Relaxed structures from a DFT study of Al on Ga's site next to interstitial O in InGaZnO4 (P2/m); Ga and Zn ordered in rows

They can include metastable forms, forms that only their symmetry keeps from distorting, and reference structures, such as a clean host or a free molecule. Many lattices were held, and may come from another functional. Learned potentials proposed many of the starting structures, and made any amorphous part.

A supercell with the defect (1 Al, 11 Ga, 12 In, 49 O and 12 Zn atoms), relaxed in HSE06:
85
Lattice="1.6403 4.7527 -8.5799 1.5974 -6.6892 -8.6074 -9.9304 5.6838 -0.0275" pbc="T T T"
O -0.157 -0.165 -16.911
O -5.018 2.83 -16.868
O -1.773 0.884 -14.985
O -6.636 3.788 -14.919
Ga -5.034 2.807 -14.747
Zn -0.067 -0.02 -14.596
O -5.052 2.788 -12.796
O -6.657 5.666 -12.764
O -3.364 -0.024 -12.749
O 1.617 -2.858 -12.639
O -0.022 0.012 -12.618
O -1.682 2.88 -12.617
In -5.033 0.891 -11.654
In -3.431 3.727 -11.694
In -6.686 3.759 -11.656
In -0.039 -1.894 -11.612
In -1.698 0.949 -11.615
In 1.638 0.932 -11.597
O -0.067 -3.796 -10.668
O -1.725 -0.967 -10.62
O -3.41 1.834 -10.641
O -5.066 4.687 -10.633
O -6.651 7.561 -10.628
O -5.015 -1.003 -10.518
O 1.615 -0.964 -10.496
O -6.667 1.851 -10.534
O -0.022 1.923 -10.518
O -2.208 4.443 -10.031
Zn -0.097 -3.898 -8.693
Zn -3.378 1.88 -8.672
Ga -5.042 -1.019 -8.58
Zn -1.713 -0.984 -8.641
Ga 1.595 -0.981 -8.557
Ga -6.695 1.838 -8.589
Ga -0.057 1.92 -8.573
Zn -5.007 4.707 -8.648
Ga -3.32 7.549 -8.588
Zn -6.643 7.569 -8.641
O -3.424 -2.001 -8.385
O -5.074 0.868 -8.367
O 1.55 0.909 -8.389
O -6.727 3.718 -8.385
O -0.008 -1.928 -8.269
O -8.293 0.915 -8.312
O -1.667 0.973 -8.253
O -0.175 3.801 -8.319
Al -1.777 4.687 -8.274
O -4.923 6.647 -8.283
O -3.362 3.756 -8.066
O -0.039 1.879 -6.457
O -8.352 4.696 -6.459
O -5.062 -1.032 -6.426
O -6.71 1.829 -6.428
O -1.742 4.71 -6.382
O 0.014 -3.819 -6.324
O -1.625 -0.952 -6.301
O -4.981 4.793 -6.26
O -6.573 7.615 -6.333
Ga -0.008 -1.939 -6.162
O -3.287 1.884 -6.171
Ga -8.307 0.907 -6.127
Ga -1.64 0.951 -6.148
Ga -3.383 3.783 -6.083
Zn -8.291 6.629 -6.052
Ga -4.966 6.657 -6.081
Zn -3.352 -1.938 -6.045
Zn -5.009 0.902 -6.04
Zn -6.663 3.768 -6.032
Zn -0.002 3.794 -6
O 0.045 -1.957 -4.211
O -1.55 0.978 -4.238
O -3.321 3.878 -4.17
O -8.243 6.639 -4.074
O -4.95 0.906 -4.028
O -6.586 3.773 -4.043
In -1.558 -0.985 -3.205
In -3.276 1.978 -3.228
In -8.245 4.719 -3.063
In -6.616 1.862 -3.021
In 0.013 1.903 -3.015
In -4.967 4.764 -3.013
O 0.04 -0.043 -2.059
O -2.725 0.331 -2.035
O -4.921 2.836 -1.946
Zn -0.067 -0.015 -0.085

A supercell with the defect (1 Al, 11 Ga, 12 In, 49 O and 12 Zn atoms), relaxed in PBEsol:
85
Lattice="1.6403 4.7527 -8.5799 1.5974 -6.6892 -8.6074 -9.9304 5.6838 -0.0275" pbc="T T T"
O -0.145 -0.159 -16.903
O -5.024 2.827 -16.863
O -1.765 0.887 -14.997
O -6.65 3.781 -14.931
Ga -5.039 2.804 -14.756
Zn -0.069 -0.023 -14.6
O -3.36 -0.025 -12.757
O -5.057 2.786 -12.805
O -6.654 5.667 -12.77
O 1.614 -2.862 -12.647
O -0.022 0.012 -12.63
O -1.683 2.878 -12.635
In -5.032 0.89 -11.659
In -3.432 3.727 -11.702
In -6.686 3.759 -11.655
In -0.04 -1.894 -11.608
In -1.699 0.949 -11.618
In 1.639 0.932 -11.596
O -0.071 -3.798 -10.652
O -1.725 -0.963 -10.604
O -3.41 1.836 -10.633
O -5.064 4.686 -10.62
O -6.649 7.562 -10.614
O -5.018 -1 -10.512
O 1.615 -0.963 -10.49
O -6.663 1.852 -10.525
O -0.025 1.926 -10.516
O -2.22 4.438 -10.029
Zn -0.098 -3.896 -8.684
Zn -3.378 1.881 -8.673
Zn 1.574 4.737 -8.655
Ga -5.039 -1.016 -8.573
Zn -1.711 -0.981 -8.633
Ga 1.598 -0.977 -8.55
Ga -6.691 1.841 -8.579
Ga -0.052 1.924 -8.57
Zn -5.004 4.705 -8.642
Zn -6.64 7.57 -8.634
Ga -3.314 7.552 -8.58
O -3.413 -1.994 -8.377
O -5.06 0.876 -8.352
O 1.561 0.916 -8.383
O -6.717 3.726 -8.374
O -0.013 -1.931 -8.266
O -8.299 0.912 -8.305
O -0.162 3.807 -8.315
Al -1.771 4.689 -8.276
O -4.928 6.642 -8.273
O -1.675 0.974 -8.248
O -3.365 3.749 -8.069
O -0.033 1.884 -6.464
O -8.347 4.701 -6.464
O -5.057 -1.03 -6.432
O -6.706 1.833 -6.436
O -1.74 4.71 -6.378
O 0.001 -3.826 -6.337
O -1.635 -0.956 -6.31
O -4.99 4.784 -6.274
O -6.585 7.606 -6.345
Ga -0.012 -1.941 -6.169
Ga -1.641 0.951 -6.155
O -3.296 1.879 -6.161
Zn -3.352 -1.939 -6.055
Ga -8.312 0.905 -6.135
Zn -5.011 0.901 -6.052
Ga -3.387 3.78 -6.081
Zn -8.294 6.63 -6.057
Ga -4.968 6.654 -6.093
Zn -6.666 3.768 -6.038
Zn -0.006 3.792 -5.999
O 0.052 -1.96 -4.218
O -1.543 0.977 -4.242
O -3.32 3.889 -4.168
O -6.584 3.772 -4.057
O -8.247 6.639 -4.086
O -4.956 0.904 -4.047
In -1.56 -0.985 -3.209
In -3.277 1.974 -3.24
In -8.245 4.719 -3.064
In -6.616 1.861 -3.02
In 0.014 1.903 -3.003
In -4.968 4.764 -3.007
O 0.039 -0.045 -2.043
O -2.707 0.343 -2.017
O -4.919 2.83 -1.942

A supercell with the defect (1 Al, 11 Ga, 12 In, 49 O and 12 Zn atoms), relaxed in RPBE:
85
Lattice="1.6403 4.7527 -8.5799 1.5974 -6.6892 -8.6074 -9.9304 5.6838 -0.0275" pbc="T T T"
O -0.149 -0.174 -16.9
O -5.029 2.829 -16.871
O -1.765 0.887 -14.994
O -6.656 3.781 -14.931
Ga -5.044 2.803 -14.758
Zn -0.069 -0.027 -14.6
O -3.357 -0.023 -12.758
O -5.062 2.784 -12.81
O -6.65 5.669 -12.771
O 1.613 -2.864 -12.646
O -0.019 0.017 -12.632
O -1.68 2.884 -12.639
In -5.032 0.889 -11.661
In -3.432 3.727 -11.713
In -6.686 3.759 -11.658
In -0.04 -1.891 -11.608
In 1.641 0.934 -11.594
In -1.698 0.953 -11.619
O -0.074 -3.795 -10.65
O -1.723 -0.957 -10.6
O -3.412 1.839 -10.634
O -5.062 4.681 -10.619
O -6.646 7.563 -10.61
O -5.018 -0.999 -10.511
O 1.618 -0.963 -10.491
O -6.659 1.853 -10.524
O -0.025 1.933 -10.518
O -2.225 4.436 -10.03
Zn -0.108 -3.905 -8.683
Zn -3.38 1.883 -8.673
Zn 1.561 4.733 -8.653
Ga -5.041 -1.018 -8.574
Zn -1.712 -0.981 -8.629
Ga 1.597 -0.978 -8.553
Ga -6.692 1.841 -8.58
Ga -0.055 1.928 -8.575
Zn -5.003 4.702 -8.64
Ga -3.312 7.547 -8.58
Zn -6.643 7.568 -8.631
O -3.413 -1.996 -8.382
O -5.058 0.875 -8.352
O 1.557 0.917 -8.392
O -6.716 3.726 -8.376
O -0.014 -1.937 -8.275
O -8.3 0.911 -8.314
O -1.677 0.975 -8.256
O -0.177 3.81 -8.315
Al -1.777 4.686 -8.276
O -4.928 6.641 -8.282
O -3.36 3.75 -8.066
O -0.032 1.884 -6.462
O -8.349 4.703 -6.46
O -5.059 -1.033 -6.425
O -6.707 1.833 -6.432
O -1.742 4.708 -6.373
O -0.001 -3.829 -6.338
O -1.634 -0.955 -6.306
O -4.994 4.785 -6.271
O -6.586 7.604 -6.344
Ga -0.012 -1.944 -6.17
Ga -1.64 0.952 -6.157
O -3.295 1.879 -6.152
Zn -3.349 -1.938 -6.059
Ga -8.313 0.905 -6.135
Zn -5.011 0.901 -6.056
Ga -3.39 3.781 -6.074
Zn -8.295 6.63 -6.057
Ga -4.968 6.654 -6.092
Zn -6.668 3.767 -6.038
Zn -0.01 3.793 -5.998
O 0.059 -1.962 -4.221
O -1.538 0.978 -4.242
O -3.318 3.897 -4.165
O -4.953 0.905 -4.051
O -6.576 3.769 -4.058
O -8.249 6.639 -4.087
In -1.559 -0.982 -3.211
In -3.274 1.971 -3.243
In -8.242 4.717 -3.068
In -6.612 1.86 -3.015
In 0.015 1.903 -2.993
In -4.965 4.764 -3
O 0.043 -0.051 -2.04
O -2.687 0.356 -1.987
O -4.91 2.826 -1.941

A supercell with the defect (1 Al, 11 Ga, 12 In, 49 O and 12 Zn atoms), relaxed in r2SCAN:
85
Lattice="1.6403 4.7527 -8.5799 1.5974 -6.6892 -8.6074 -9.9304 5.6838 -0.0275" pbc="T T T"
O -0.151 -0.169 -16.906
O -5.022 2.828 -16.866
O -1.767 0.886 -14.992
O -6.646 3.783 -14.928
Ga -5.04 2.804 -14.755
Zn -0.067 -0.023 -14.599
O -3.361 -0.023 -12.758
O -5.055 2.788 -12.806
O -6.654 5.666 -12.772
O 1.615 -2.86 -12.646
O -0.022 0.013 -12.628
O -1.681 2.88 -12.632
In -5.032 0.891 -11.658
In -3.429 3.729 -11.7
In -6.685 3.759 -11.656
In -0.04 -1.894 -11.61
In 1.639 0.931 -11.598
In -1.699 0.951 -11.615
O -0.07 -3.796 -10.655
O -1.724 -0.963 -10.606
O -3.411 1.837 -10.633
O -5.064 4.685 -10.623
O -6.65 7.561 -10.617
O -5.016 -1.001 -10.51
O 1.616 -0.964 -10.489
O -6.664 1.851 -10.526
O -0.023 1.926 -10.512
O -2.22 4.437 -10.024
Zn -0.101 -3.9 -8.686
Zn -3.38 1.881 -8.67
Zn 1.569 4.736 -8.656
Ga -5.04 -1.018 -8.572
Zn -1.712 -0.981 -8.632
Ga 1.598 -0.979 -8.55
Ga -6.692 1.839 -8.583
Ga -0.054 1.924 -8.568
Zn -5.006 4.705 -8.642
Ga -3.315 7.55 -8.579
Zn -6.643 7.568 -8.635
O -3.417 -1.998 -8.379
O -5.066 0.872 -8.358
O 1.556 0.913 -8.385
O -6.72 3.721 -8.379
O -0.01 -1.931 -8.267
O -8.297 0.913 -8.31
O -1.672 0.976 -8.25
O -0.175 3.807 -8.316
Al -1.775 4.688 -8.273
O -4.926 6.644 -8.277
O -3.361 3.754 -8.065
O -0.035 1.883 -6.462
O -8.349 4.699 -6.462
O -5.06 -1.031 -6.429
O -6.708 1.831 -6.433
O -1.742 4.709 -6.379
O 0.006 -3.825 -6.333
O -1.629 -0.953 -6.307
O -4.988 4.789 -6.268
O -6.579 7.61 -6.34
Ga -0.011 -1.942 -6.169
Ga -1.641 0.951 -6.155
O -3.293 1.882 -6.167
Zn -3.35 -1.937 -6.056
Ga -8.311 0.904 -6.136
Zn -5.01 0.903 -6.05
Ga -3.387 3.781 -6.082
Zn -8.292 6.63 -6.058
Ga -4.967 6.656 -6.091
Zn -6.664 3.767 -6.038
Zn -0.005 3.795 -6
O 0.05 -1.96 -4.22
O -1.545 0.978 -4.244
O -3.321 3.886 -4.171
O -6.583 3.772 -4.054
O -8.245 6.639 -4.084
O -4.953 0.906 -4.043
In -1.559 -0.985 -3.207
In -3.277 1.976 -3.233
In -8.244 4.718 -3.063
In -6.615 1.862 -3.02
In 0.013 1.902 -3.007
In -4.966 4.765 -3.008
O 0.041 -0.046 -2.046
O -2.709 0.341 -2.023
O -4.919 2.832 -1.938
